Relaxed surfaces of V3Pd (Pm-3n)

Miller indices refer to the conventional cell with roughly a = 4.8 Å. A slab's termination, or an adsorbate's site, needn't be the most stable one. Unless it was free, the lattice is the bulk crystal's, which may come from another functional.

A (110) slab (6 Pd and 18 V atoms), relaxed in RPBE:
24
Lattice="4.848 0 0 0.0014 6.859 0 0 0 24.8485" pbc="T T F"
Pd 2.422 0.078 7.343
V 2.423 4.189 8.197
V 4.847 6.034 8.151
V 1.223 1.764 9.064
V 3.623 1.764 9.064
V 4.847 4.26 9.714
V 2.423 5.975 9.842
Pd 4.847 6.853 10.704
Pd 2.423 3.448 10.76
V 4.847 2.569 11.543
V 2.422 0.848 11.555
V 1.211 5.175 12.424
V 3.635 5.175 12.424
V 4.846 0.847 13.293
V 2.423 2.569 13.305
Pd 4.848 3.448 14.088
Pd 2.423 6.853 14.145
V 4.847 5.975 15.006
V 2.423 4.26 15.134
V 1.198 1.764 15.785
V 3.647 1.765 15.785
V 4.847 4.189 16.652
V 2.423 6.034 16.697
Pd 4.846 0.078 17.505

A (110) slab with S added as an adsorbate (12 Pd, 1 S and 36 V atoms, net moment 2.7 μB), relaxed in RPBE with the first 26 atoms held:
49
Lattice="-4.8465 6.859 0 -4.8494 -6.859 0 0 0 24.8485" pbc="T T F"
Pd -7.274 0.078 6.093
Pd -2.426 0.078 6.093
V -7.274 -2.67 6.947
V -2.426 -2.67 6.947
V -4.85 -0.825 6.901
V -4.849 6.034 6.901
V -6.075 -5.095 7.814
V -3.627 -5.095 7.814
V -6.073 1.764 7.814
V -3.625 1.764 7.814
V -4.85 -2.599 8.464
V -4.849 4.26 8.464
V -7.274 -0.884 8.592
V -2.426 -0.884 8.592
Pd -7.274 -3.411 9.51
Pd -2.426 -3.411 9.51
Pd -4.85 -0.006 9.454
Pd -4.848 6.853 9.454
V -4.85 -4.29 10.293
V -7.274 0.848 10.305
V -2.426 0.848 10.305
V -4.849 2.569 10.293
V -8.486 -1.684 11.174
V -6.062 -1.684 11.174
V -3.638 -1.684 11.174
V -1.214 -1.684 11.174
V -7.273 2.553 12.034
V -4.855 -6.009 12.054
V -4.846 0.85 12.054
V -2.425 2.57 12.057
Pd -4.859 -3.415 12.83
Pd -4.841 3.444 12.83
Pd -7.274 -0.004 12.918
Pd -2.426 0.004 12.906
V -2.426 -2.563 13.752
V -4.857 -0.897 13.768
V -4.841 5.962 13.768
V -7.274 -2.612 13.922
V -6.059 -5.09 14.552
V -3.648 -5.056 14.583
V -6.052 1.802 14.583
V -3.641 1.769 14.552
V -4.769 -2.715 15.389
V -2.427 -0.899 15.432
V -4.93 4.144 15.389
V -7.274 -0.886 15.464
S -2.427 -3.419 16.017
Pd -4.875 -6.812 16.243
Pd -4.827 0.046 16.243
